Relaxed structures from a DFT study of a Ga vacancy near the interface of Al2O3 on GaN(0001)

They can include metastable forms and reference structures, such as a clean host or a free molecule. Learned potentials proposed many of the starting structures, and made any amorphous part.

A periodic cell (Al52Ga74H4N75O79, charge +1), relaxed in r2SCAN:
284
Lattice="11.4785 0 0 -0.4415 11.47 0 -0.3313 -0.3754 23.6772" pbc="T T T"
N 0.797 10.101 0.007
N 8.741 2.458 0.119
N 2.527 4.004 0.084
N 10.953 4.784 0.124
N 7.858 5.497 0.05
N 6.538 0.173 0.242
N 0.339 1.687 0.198
N 4.749 6.264 0.178
N 1.698 7.05 0.208
N 6.963 8.552 0.157
N 3.907 9.367 0.192
N 10.034 7.828 0.264
N 9.156 10.888 0.285
Ga 5.158 1.486 0.68
Ga 2.161 2.197 0.705
Ga 7.354 3.739 0.68
Ga 0.348 8.351 0.725
Ga 2.545 10.629 0.731
Ga 8.301 0.732 0.849
Ga 10.477 3.007 0.768
Ga 4.312 4.468 0.755
Ga 1.225 5.243 0.787
Ga 9.575 6.003 0.79
Ga 6.555 6.749 0.776
Ga 3.482 7.574 0.807
Ga 5.673 9.827 0.827
Ga 10.969 11.334 0.784
Ga 8.688 9.08 0.873
N 0.363 8.33 2.638
N 5.181 1.442 2.681
N 2.113 2.21 2.686
N 10.511 2.963 2.729
N 7.4 3.736 2.692
N 4.303 4.496 2.726
N 1.225 5.28 2.742
N 6.525 6.789 2.747
N 2.537 10.617 2.712
N 10.966 11.358 2.739
N 8.294 0.689 2.781
N 9.623 6.024 2.756
N 3.424 7.569 2.756
N 8.746 9.081 2.809
N 5.662 9.85 2.772
Ga 3.423 0.931 3.345
Ga 5.638 3.221 3.337
Ga 1.635 7.084 3.326
Ga 10.123 7.815 3.316
Ga 0.79 10.054 3.336
Ga 6.511 0.187 3.367
Ga 0.36 1.679 3.358
Ga 8.729 2.484 3.369
Ga 2.541 3.993 3.361
Ga 10.944 4.743 3.376
Ga 7.849 5.511 3.362
Ga 4.749 6.283 3.359
Ga 6.979 8.566 3.405
Ga 3.879 9.36 3.361
Ga 9.186 10.881 3.386
N 6.521 0.182 5.318
N 3.374 0.892 5.316
N 0.359 1.607 5.326
N 8.744 2.469 5.328
N 5.634 3.236 5.305
N 2.497 4.048 5.331
N 10.943 4.726 5.336
N 7.894 5.571 5.324
N 4.693 6.332 5.323
N 1.415 7.284 5.3
N 10.412 7.896 5.293
N 3.89 9.36 5.318
N 0.713 9.76 5.303
N 9.196 10.874 5.339
N 7.055 8.582 5.356
N 0.352 8.307 5.786
Ga 5.17 1.433 5.948
Ga 4.297 4.518 5.93
Ga 8.293 0.678 5.963
Ga 2.088 2.213 5.978
Ga 10.519 2.922 5.98
Ga 7.423 3.756 5.951
Ga 1.165 5.34 6.003
Ga 9.693 6.056 5.973
Ga 6.519 6.812 5.952
Ga 3.348 7.625 5.963
Ga 8.859 9.089 5.982
Ga 5.676 9.864 5.958
Ga 2.516 10.547 5.982
Ga -0.52 11.276 6.003
N 8.308 0.655 7.912
N 5.165 1.441 7.89
N 2.091 2.218 7.933
N 10.535 2.931 7.937
N 7.427 3.752 7.896
N 4.304 4.522 7.867
N 9.651 6.066 7.913
N 6.524 6.819 7.89
N 3.343 7.59 7.9
N 8.851 9.056 7.923
N 5.653 9.867 7.901
N 2.493 10.587 7.92
N -0.477 11.294 7.949
N 1.196 5.34 7.959
Ga 8.742 2.448 8.54
Ga 5.632 3.24 8.494
Ga 2.557 4.014 8.54
Ga 4.732 6.316 8.484
Ga 7.017 8.606 8.511
Ga 3.872 9.362 8.544
Ga 6.516 0.199 8.553
Ga 3.403 0.923 8.576
Ga 0.363 1.633 8.631
Ga 10.907 4.74 8.585
Ga 7.854 5.551 8.55
Ga 1.555 7.174 8.624
Ga 10.197 7.805 8.64
Ga 9.21 10.867 8.589
Ga 0.781 9.956 8.666
N 5.632 3.26 10.415
N 4.779 6.332 10.401
N 7.008 8.669 10.437
N 6.491 0.251 10.494
N 3.397 0.924 10.526
N 8.742 2.451 10.471
N 2.595 3.984 10.495
N 10.878 4.738 10.55
N 7.824 5.539 10.507
N 3.863 9.379 10.476
N 9.226 10.885 10.527
N 0.348 1.625 10.619
N 1.694 7.04 10.602
N 10.09 7.753 10.582
N 0.809 10.008 10.62
Ga 7.394 3.722 11.04
Ga 1.224 5.221 11.016
Ga 10.477 2.921 11.142
Ga 4.378 4.564 11.06
Ga 6.516 6.873 11.064
Ga 3.493 7.593 11.096
Ga 8.782 9.111 11.109
Ga 5.646 9.923 11.057
Ga 8.282 0.67 11.176
Ga 5.149 1.526 11.157
Ga 2.126 2.217 11.2
Ga 2.551 10.616 11.219
Ga 9.539 6.012 11.288
Ga 0.348 8.24 11.329
Ga -0.507 11.271 11.318
H 8.315 0.608 12.708
O 1.092 5.035 12.842
O 6.597 7.391 12.824
O 4.792 1.946 12.926
O 7.319 3.374 12.861
O 4.776 4.785 12.899
O 3.891 7.511 12.891
O 9.082 8.97 12.934
O 5.348 9.994 12.87
O 1.833 2.46 13.035
O 10.391 3.004 13.073
O 9.04 6.13 13.138
O -0.244 10.713 13.106
O 2.567 10.84 13.096
O 0.23 7.859 13.209
Al 5.604 3.314 13.733
Al 8.15 7.674 13.67
Al 0.501 3.592 13.793
Al 5.308 8.38 13.807
Al 8.721 2.905 13.884
Al 4.034 6.065 13.917
Al 4.18 10.888 13.933
Al 0.841 6.375 13.963
Al 10.573 9.211 14.099
Al 1.138 11.153 14.321
Al 2.838 2.411 14.522
O 8.649 1.33 14.744
O -0.291 5.228 14.835
O 2.438 6.195 14.763
Al 9.342 5.734 14.921
O 6.97 8.621 14.853
O 5.527 0.479 15.002
O 4.118 3.609 14.982
O 4.263 9.42 14.97
O 5.092 6.854 15.057
O 9.645 7.626 15.108
O 0.412 0.797 15.176
O 3.033 0.758 15.22
O 6.651 2.982 15.212
O 8.975 4.016 15.184
O 0.712 9.641 15.245
O 9.441 10.251 15.231
Al 10.141 0.51 15.373
O 1.359 3.153 15.354
Al 7.019 1.177 15.585
O 7.534 5.944 15.652
Al 7.956 9.644 15.948
Al 6.504 7.318 16.128
Al 7.458 4.222 16.283
Al 4.493 0.849 16.493
Al 2.428 6.503 16.509
Al 0.623 1.987 16.636
Al -0.152 5.077 16.64
O 7.243 11.098 16.557
Al 4.337 3.972 16.714
Al 4.075 9.167 16.66
O 10.32 1.459 16.842
O 2.593 8.226 16.848
O 0.745 6.523 16.88
Al 0.976 9.098 16.896
O 9.733 5.829 16.969
Al 9.616 7.614 17.025
O 7.966 8.275 17.088
O 6.142 1.451 17.2
O 3.807 2.378 17.27
O 5.327 8.057 17.348
O 5.916 4.53 17.357
O 3.222 5.218 17.416
O 10.764 8.904 17.441
O 0.009 3.569 17.513
O 3.975 10.762 17.456
O 8.496 3.824 17.772
Al 9.541 2.458 18.033
Al 7.133 0.374 18.076
O 1.508 1.404 18.121
O 1.555 9.861 18.478
Al 9.054 5.361 18.7
O 8.482 1.188 18.764
Al 3.29 2.324 18.957
O 9.69 7.226 19.014
Al 5.068 7.68 19.061
Al 10.261 9.309 19.12
Al 1.526 -0.014 19.205
Al 5.885 4.637 19.182
O 5.898 10.803 19.253
O -0.636 11.025 19.312
Al 0.306 3.469 19.384
O 2.133 3.68 19.363
Al 2.924 5.324 19.376
O 4.645 6.013 19.423
O 3.746 8.817 19.428
O 8.673 10.128 19.364
Al 4.085 10.66 19.357
O 10.553 2.203 19.503
O 10.7 4.96 19.459
O 1.667 6.646 19.456
O 3.394 0.613 19.602
Al 1.943 8.45 19.648
Al 9.854 0.504 19.683
O 4.805 3.273 19.667
O 7.524 5.203 19.706
Al -0.199 6.669 19.818
O 6.489 8.101 19.941
Al 7.101 9.696 19.87
O 0.111 8.51 20.081
O 1.578 -0.267 21.133
O 0.531 3.618 21.318
O 3.036 5.144 21.31
O 3.976 10.628 21.331
O 9.319 0.633 21.419
O 6.724 2.082 21.357
Al 5.234 2.941 21.548
O 5.796 4.767 21.548
O 2.037 8.656 21.469
O 3.409 2.291 21.565
O 8.953 3.857 21.587
Al 7.59 5.126 21.643
O 10.779 6.319 21.559
O 7.229 9.761 21.644
Al 3.166 0.464 21.672
O 8.002 6.913 21.722
O 10.014 9.263 21.733
Al 0.471 9.602 21.74
O 4.823 7.642 21.753
Al 8.342 2.133 21.903
Al 2.232 3.643 21.863
Al 10.602 4.518 21.909
Al 6.621 8.069 21.886
Al 4.473 5.895 21.987
Al 3.662 9.008 22.007
Al 9.61 7.524 22.114
Al 8.756 10.479 22.139
H 6.238 -0.229 22.898
H -0.009 1.294 22.853
H 1.398 6.671 22.865
N 3.092 0.514 23.659
N 5.261 2.865 23.668

A periodic cell (Al52Ga74H4N75O79, charge +1), relaxed in r2SCAN:
284
Lattice="11.4785 0 0 -0.4415 11.47 0 -0.3313 -0.3754 23.6772" pbc="T T T"
N 8.768 2.456 0.125
N 2.552 4.006 0.084
N 7.905 5.502 0.07
N 0.825 10.074 0.066
N 6.569 0.17 0.242
N 0.36 1.684 0.197
N 10.982 4.794 0.158
N 4.785 6.262 0.18
N 7.012 8.554 0.182
N 3.939 9.361 0.198
N 1.718 7.06 0.273
N 10.096 7.834 0.336
N 9.179 10.879 0.311
Ga 5.187 1.482 0.671
Ga 2.185 2.19 0.696
Ga 7.385 3.741 0.682
Ga 4.343 4.462 0.746
Ga 2.577 10.626 0.75
Ga 10.502 3.007 0.778
Ga 1.263 5.246 0.816
Ga 9.612 6.017 0.845
Ga 6.591 6.749 0.783
Ga 3.516 7.568 0.82
Ga 5.705 9.825 0.833
Ga 10.996 11.331 0.81
Ga 8.327 0.73 0.863
Ga 0.396 8.348 0.887
Ga 8.733 9.074 0.933
N 5.213 1.44 2.666
N 2.135 2.192 2.669
N 10.527 2.981 2.733
N 7.432 3.742 2.691
N 4.341 4.482 2.71
N 6.574 6.789 2.747
N 2.573 10.618 2.709
N 10.977 11.369 2.748
N 8.314 0.693 2.794
N 1.27 5.263 2.77
N 9.663 6.055 2.827
N 3.487 7.551 2.763
N 5.693 9.848 2.776
N 0.45 8.3 2.855
N 8.801 9.065 2.889
Ga 3.457 0.929 3.34
Ga 5.672 3.211 3.327
Ga 2.587 3.955 3.347
Ga 4.811 6.258 3.348
Ga 6.529 0.185 3.371
Ga 0.377 1.694 3.358
Ga 8.752 2.489 3.377
Ga 10.978 4.751 3.39
Ga 7.879 5.509 3.374
Ga 6.999 8.565 3.422
Ga 3.899 9.356 3.358
Ga 0.831 10.117 3.449
Ga 9.209 10.893 3.415
Ga 1.77 7.007 3.503
Ga 10.181 7.822 3.477
N 6.514 0.171 5.324
N 3.437 0.934 5.301
N 0.339 1.724 5.315
N 8.753 2.491 5.338
N 5.667 3.222 5.292
N 2.564 3.967 5.307
N 10.984 4.803 5.348
N 7.883 5.551 5.335
N 4.782 6.274 5.302
N 3.844 9.314 5.309
N 0.782 10.207 5.335
N 6.998 8.586 5.369
N 9.174 10.897 5.365
N 10.268 7.911 5.643
Ga 3.345 7.496 5.843
Ga 5.186 1.444 5.944
Ga 4.332 4.486 5.912
Ga 1.3 5.32 5.909
Ga 2.516 10.604 5.945
Ga 11.389 -0.074 5.976
Ga 8.274 0.701 5.972
Ga 2.103 2.188 5.96
Ga 10.525 2.983 5.981
Ga 7.411 3.746 5.961
Ga 9.623 5.975 6.038
Ga 6.526 6.805 5.967
Ga 5.612 9.855 5.955
Ga 8.715 9.166 6.061
N 0.034 8.117 6.247
N 0.076 8.244 7.627
N 3.339 7.573 7.813
N 11.337 -0.092 7.938
N 8.245 0.684 7.925
N 5.134 1.449 7.891
N 2.058 2.199 7.923
N 10.485 2.961 7.94
N 7.37 3.738 7.909
N 4.281 4.507 7.855
N 1.175 5.279 7.89
N 6.485 6.821 7.906
N 5.567 9.889 7.899
N 2.478 10.617 7.9
N 9.537 5.997 7.952
N 8.658 9.128 7.979
Ga 5.59 3.225 8.511
Ga 2.537 3.983 8.509
Ga 4.701 6.301 8.461
Ga 1.624 7.05 8.49
Ga 6.881 8.627 8.546
Ga 3.804 9.355 8.505
Ga 0.736 10.133 8.542
Ga 6.462 0.208 8.566
Ga 3.385 0.93 8.569
Ga 0.311 1.677 8.621
Ga 8.7 2.461 8.553
Ga 10.873 4.747 8.582
Ga 7.762 5.515 8.583
Ga 9.89 7.781 8.595
Ga 9.133 10.909 8.611
N 5.581 3.25 10.439
N 4.716 6.329 10.384
N 3.799 9.368 10.444
N 6.428 0.26 10.514
N 3.35 0.919 10.52
N 8.701 2.458 10.487
N 2.552 3.986 10.466
N 10.836 4.748 10.546
N 7.754 5.538 10.535
N 1.623 7.049 10.467
N 10.007 7.76 10.519
N 6.92 8.674 10.466
N 0.735 9.992 10.495
N 9.159 10.896 10.545
N 0.299 1.628 10.607
Ga 1.182 5.227 10.981
Ga 10.44 2.927 11.149
Ga 7.346 3.717 11.058
Ga 4.328 4.564 11.06
Ga 6.442 6.873 11.08
Ga 3.428 7.593 11.065
Ga 8.705 9.12 11.106
Ga 5.564 9.934 11.074
Ga 8.22 0.681 11.199
Ga 5.079 1.526 11.187
Ga 2.075 2.216 11.163
Ga 0.277 8.233 11.232
Ga 2.483 10.598 11.17
Ga 9.485 6.017 11.278
Ga -0.558 11.263 11.281
H 8.238 0.615 12.73
O 1.107 5.041 12.812
O 6.531 7.393 12.839
O 7.291 3.354 12.875
O 4.761 4.797 12.892
O 3.829 7.514 12.866
O 9.038 8.943 12.918
O 5.256 10.022 12.878
O 4.683 1.983 12.973
O 1.823 2.452 12.991
O 2.505 10.81 13.044
O 10.393 3.014 13.075
O 9.007 6.131 13.129
O 0.202 7.834 13.119
O -0.27 10.673 13.056
Al 8.094 7.661 13.666
Al 5.596 3.331 13.756
Al 0.533 3.584 13.781
Al 5.245 8.416 13.81
Al 8.721 2.911 13.889
Al 4.014 6.078 13.904
Al 0.838 6.381 13.928
Al 4.088 10.942 13.975
Al 10.54 9.173 14.071
Al 1.107 11.092 14.275
Al 2.924 2.364 14.412
O 8.676 1.338 14.747
O -0.273 5.231 14.825
O 2.421 6.197 14.755
O 6.945 8.637 14.848
Al 9.348 5.747 14.912
O 5.573 0.478 14.998
O 4.135 3.614 14.982
O 4.212 9.446 14.982
O 3.12 0.692 15.135
O 5.055 6.883 15.053
O 9.654 7.631 15.092
O 0.445 0.75 15.17
O 6.664 2.983 15.222
O 8.974 4.034 15.175
O 0.698 9.577 15.206
O 9.44 10.251 15.2
O 1.42 3.102 15.307
Al 10.165 0.505 15.371
Al 7.052 1.179 15.591
O 7.52 5.959 15.63
Al 7.96 9.646 15.933
Al 6.489 7.33 16.119
Al 7.466 4.234 16.283
Al 4.542 0.846 16.498
Al 2.433 6.505 16.502
Al 0.672 1.993 16.613
Al -0.142 5.104 16.637
O 7.28 11.104 16.563
Al 4.341 3.969 16.714
Al 4.075 9.174 16.675
O 10.36 1.487 16.816
O 2.607 8.221 16.85
O 9.732 5.837 16.948
O 0.743 6.566 16.869
Al 0.971 9.055 16.876
Al 9.618 7.623 17.029
O 7.968 8.277 17.072
O 6.177 1.45 17.209
O 3.833 2.364 17.264
O 5.925 4.534 17.357
O 3.224 5.217 17.41
O 5.335 8.065 17.353
O 10.757 8.923 17.431
O 0.074 3.592 17.489
O 4.001 10.77 17.471
O 8.518 3.827 17.766
Al 9.563 2.456 18.023
Al 7.165 0.369 18.084
O 1.543 1.394 18.103
O 1.559 9.843 18.463
Al 9.074 5.367 18.696
O 8.519 1.184 18.761
Al 3.31 2.316 18.954
O 9.706 7.224 18.998
Al 5.093 7.685 19.07
Al 10.291 9.322 19.118
Al 1.555 -0.025 19.194
Al 5.908 4.639 19.187
O 5.929 10.8 19.263
O -0.61 11.038 19.309
Al 0.331 3.488 19.375
O 2.16 3.676 19.367
O 10.725 4.972 19.433
Al 2.943 5.328 19.379
O 4.666 6.015 19.42
O 3.763 8.819 19.434
O 8.704 10.128 19.382
Al 4.115 10.66 19.373
O 10.584 2.215 19.487
O 1.682 6.645 19.456
O 3.409 0.605 19.608
Al 9.887 0.514 19.694
O 4.83 3.27 19.668
O 7.551 5.207 19.71
Al 1.956 8.45 19.652
Al -0.189 6.674 19.825
Al 7.133 9.692 19.884
O 6.519 8.098 19.95
O 0.123 8.508 20.088
O 1.6 -0.289 21.146
O 6.76 2.086 21.349
O 0.552 3.635 21.318
O 3.068 5.146 21.311
O 4 10.624 21.334
O 9.353 0.633 21.431
Al 5.264 2.939 21.549
O 2.059 8.642 21.48
O 3.431 2.289 21.565
O 8.989 3.86 21.6
O 5.834 4.772 21.551
O 10.803 6.317 21.572
Al 3.184 0.459 21.677
Al 7.63 5.133 21.652
O 7.262 9.762 21.656
O 8.054 6.922 21.751
O 4.863 7.644 21.764
O 10.054 9.261 21.777
Al 0.499 9.586 21.782
Al 8.372 2.134 21.912
Al 2.257 3.647 21.862
Al 10.632 4.522 21.946
Al 6.663 8.071 21.907
Al 4.506 5.897 21.992
Al 3.687 9.003 22.015
Al 9.662 7.527 22.179
Al 8.788 10.476 22.163
H 6.277 -0.237 22.898
H -0.001 1.286 22.853
H 1.368 6.723 22.93
N 3.119 0.508 23.655
N 5.295 2.863 23.658

A periodic cell (Al52Ga74H4N75O79, charge +1), relaxed in r2SCAN:
284
Lattice="11.4785 0 0 -0.4415 11.47 0 -0.3313 -0.3754 23.6772" pbc="T T T"
N 7.871 5.498 0.029
N 0.806 10.083 0.048
N 8.743 2.457 0.103
N 2.542 4.007 0.052
N 10.939 4.778 0.074
N 4.772 6.272 0.141
N 6.982 8.563 0.147
N 6.547 0.175 0.231
N 0.352 1.692 0.202
N 1.7 7.073 0.221
N 3.92 9.372 0.179
N 10.067 7.835 0.299
N 9.167 10.895 0.284
Ga 5.169 1.488 0.664
Ga 2.172 2.212 0.7
Ga 7.363 3.741 0.661
Ga 4.333 4.48 0.71
Ga 1.211 5.245 0.703
Ga 2.557 10.629 0.737
Ga 8.307 0.733 0.845
Ga 10.476 3.01 0.75
Ga 9.588 6.004 0.783
Ga 6.577 6.758 0.753
Ga 3.504 7.574 0.783
Ga 0.364 8.352 0.847
Ga 5.684 9.83 0.82
Ga 10.979 11.337 0.794
Ga 8.704 9.087 0.881
N 1.182 5.251 2.623
N 5.186 1.449 2.663
N 2.124 2.247 2.711
N 10.495 2.964 2.714
N 7.398 3.734 2.671
N 4.335 4.517 2.672
N 9.622 6.015 2.736
N 6.57 6.805 2.711
N 3.465 7.558 2.721
N 2.553 10.63 2.704
N 10.967 11.377 2.737
N 8.287 0.69 2.776
N 0.401 8.299 2.812
N 8.754 9.098 2.804
N 5.66 9.855 2.763
Ga 3.434 0.946 3.329
Ga 0.354 1.704 3.344
Ga 5.637 3.227 3.311
Ga 2.552 4.07 3.261
Ga 7.856 5.504 3.349
Ga 4.815 6.293 3.335
Ga 1.716 6.963 3.319
Ga 3.874 9.35 3.345
Ga 6.506 0.187 3.362
Ga 8.718 2.482 3.361
Ga 10.936 4.744 3.351
Ga 10.088 7.797 3.409
Ga 6.987 8.58 3.4
Ga 0.809 10.104 3.422
Ga 9.19 10.891 3.391
N 2.586 4.727 5.14
N 2.131 6.338 5.147
N 6.486 0.183 5.318
N 3.435 0.957 5.303
N 0.306 1.722 5.317
N 8.699 2.455 5.326
N 5.6 3.243 5.283
N 10.867 4.719 5.325
N 7.847 5.493 5.306
N 4.922 6.341 5.289
N 9.897 7.75 5.306
N 6.985 8.624 5.346
N 3.845 9.304 5.309
N 0.821 10.288 5.301
N 9.167 10.895 5.343
Ga 4.385 4.612 5.915
Ga 3.522 7.491 5.941
Ga 8.259 0.67 5.968
Ga 5.186 1.467 5.962
Ga 10.441 2.949 6
Ga 7.383 3.735 5.955
Ga 9.581 6.024 5.988
Ga 6.619 6.833 5.962
Ga 8.776 9.11 5.993
Ga 5.622 9.865 5.959
Ga 2.539 10.56 5.987
Ga 10.911 11.333 6.009
Ga 2.005 1.895 6.083
Ga 0.986 5.234 6.157
N 8.272 0.663 7.921
N 5.161 1.454 7.902
N 2.077 2.192 7.949
N 7.392 3.737 7.905
N 4.297 4.517 7.852
N 9.585 6.008 7.935
N 6.543 6.82 7.905
N 3.411 7.556 7.878
N 8.748 9.098 7.937
N 5.61 9.877 7.904
N 2.527 10.63 7.928
N -0.096 -0.084 7.958
N 10.489 2.951 7.957
N 1.165 5.242 8.037
N 0.324 8.307 8.118
Ga 5.617 3.236 8.513
Ga 2.57 3.982 8.548
Ga 4.769 6.304 8.498
Ga 6.965 8.623 8.529
Ga 3.848 9.349 8.542
Ga 6.493 0.196 8.566
Ga 3.433 0.913 8.611
Ga 8.703 2.442 8.56
Ga 7.821 5.524 8.58
Ga 1.669 7.061 8.583
Ga 10.039 7.786 8.582
Ga 0.772 10.088 8.597
Ga 9.174 10.879 8.598
Ga 0.3 1.668 8.667
Ga 10.841 4.735 8.653
N 5.613 3.252 10.435
N 4.77 6.319 10.413
N 6.465 0.25 10.509
N 3.385 0.92 10.548
N 8.722 2.445 10.493
N 2.59 3.967 10.497
N 7.797 5.528 10.536
N 6.97 8.669 10.456
N 3.838 9.367 10.477
N 9.2 10.887 10.539
N 0.327 1.636 10.639
N 10.853 4.736 10.599
N 1.694 7.017 10.573
N 10.042 7.745 10.555
N 0.785 10.023 10.584
Ga 1.214 5.207 11.018
Ga 7.375 3.716 11.063
Ga 4.365 4.557 11.081
Ga 6.498 6.87 11.085
Ga 3.481 7.584 11.102
Ga 8.752 9.111 11.107
Ga 5.613 9.922 11.073
Ga 8.256 0.664 11.196
Ga 5.131 1.522 11.186
Ga 2.111 2.208 11.212
Ga 10.452 2.918 11.179
Ga 0.323 8.23 11.249
Ga 2.526 10.601 11.216
Ga 9.512 6.017 11.307
Ga -0.53 11.267 11.313
H 8.281 0.593 12.727
O 1.113 5.023 12.845
O 6.578 7.392 12.843
O 7.307 3.361 12.88
O 4.774 4.787 12.914
O 3.881 7.513 12.895
O 9.07 8.957 12.929
O 5.318 10.007 12.883
O 4.757 1.955 12.955
O 1.829 2.447 13.039
O 10.39 2.997 13.101
O -0.253 10.705 13.098
O 2.548 10.828 13.089
O 9.022 6.127 13.152
O 0.22 7.845 13.155
Al 8.134 7.672 13.68
Al 5.601 3.316 13.756
Al 0.513 3.588 13.805
Al 5.292 8.396 13.819
Al 8.716 2.907 13.906
Al 4.033 6.072 13.924
Al 0.844 6.379 13.942
Al 4.15 10.908 13.956
Al 10.569 9.19 14.085
Al 1.133 11.128 14.314
Al 2.865 2.391 14.504
O 8.658 1.329 14.752
O -0.281 5.23 14.831
O 2.434 6.199 14.761
Al 9.345 5.739 14.931
O 6.964 8.629 14.86
O 5.546 0.479 15.009
O 4.126 3.604 14.993
O 4.248 9.431 14.982
O 5.082 6.865 15.07
O 9.652 7.63 15.107
O 3.067 0.729 15.2
O 0.43 0.775 15.187
O 6.66 2.981 15.227
O 8.976 4.024 15.195
O 0.711 9.607 15.228
O 9.444 10.251 15.219
Al 10.153 0.508 15.375
O 1.382 3.135 15.352
Al 7.033 1.176 15.596
O 7.532 5.952 15.658
Al 7.962 9.648 15.949
Al 6.502 7.326 16.137
Al 7.459 4.23 16.294
Al 4.512 0.847 16.502
Al 2.434 6.507 16.506
Al 0.639 1.99 16.636
Al -0.141 5.092 16.636
O 7.258 11.101 16.566
Al 4.339 3.969 16.724
Al 4.08 9.171 16.673
O 10.332 1.478 16.831
O 0.747 6.548 16.873
O 2.604 8.225 16.853
Al 0.976 9.075 16.888
O 9.74 5.832 16.962
Al 9.621 7.618 17.032
O 7.971 8.278 17.088
O 6.153 1.451 17.21
O 3.813 2.37 17.272
O 5.917 4.533 17.364
O 3.221 5.219 17.415
O 5.334 8.065 17.358
O 10.763 8.915 17.437
O 0.035 3.586 17.508
O 3.987 10.765 17.467
O 8.502 3.83 17.778
Al 9.544 2.461 18.031
Al 7.144 0.374 18.085
O 1.516 1.407 18.123
O 1.556 9.854 18.47
Al 9.063 5.368 18.699
O 8.495 1.188 18.763
Al 3.3 2.319 18.962
O 9.702 7.222 19.002
Al 5.079 7.687 19.072
Al 10.281 9.321 19.117
Al 1.541 -0.018 19.202
Al 5.893 4.643 19.193
O 5.911 10.799 19.258
O -0.621 11.035 19.309
Al 0.32 3.469 19.374
O 2.147 3.68 19.362
Al 2.928 5.329 19.37
O 4.65 6.019 19.426
O 1.67 6.648 19.449
O 3.752 8.822 19.435
O 8.692 10.131 19.362
Al 4.098 10.662 19.365
O 10.564 2.207 19.491
O 10.703 4.957 19.471
O 3.394 0.604 19.599
Al 1.945 8.453 19.649
Al 9.87 0.51 19.681
O 4.814 3.27 19.659
O 7.532 5.226 19.698
Al -0.195 6.675 19.819
O 6.512 8.099 19.938
Al 7.122 9.694 19.866
O 0.116 8.511 20.082
O 1.585 -0.28 21.145
O 6.729 2.06 21.334
O 0.539 3.611 21.301
O 3.047 5.146 21.295
O 3.985 10.633 21.33
O 9.336 0.636 21.414
O 3.417 2.283 21.546
Al 5.247 2.931 21.535
O 5.813 4.764 21.519
O 2.045 8.65 21.473
O 8.948 3.85 21.554
Al 7.606 5.136 21.635
O 10.793 6.324 21.558
O 7.249 9.767 21.637
Al 3.168 0.461 21.676
O 8.034 6.924 21.731
O 4.844 7.651 21.737
Al 2.244 3.64 21.833
O 10.037 9.268 21.751
Al 0.482 9.591 21.768
Al 8.344 2.129 21.887
Al 10.597 4.514 21.863
Al 6.646 8.077 21.884
Al 4.491 5.901 21.953
Al 3.675 9.01 21.999
Al 9.643 7.531 22.147
Al 8.774 10.484 22.14
H 6.251 -0.229 22.887
H 0.012 1.297 22.857
H 1.36 6.768 22.879
N 5.274 2.863 23.638
N 3.096 0.52 23.661
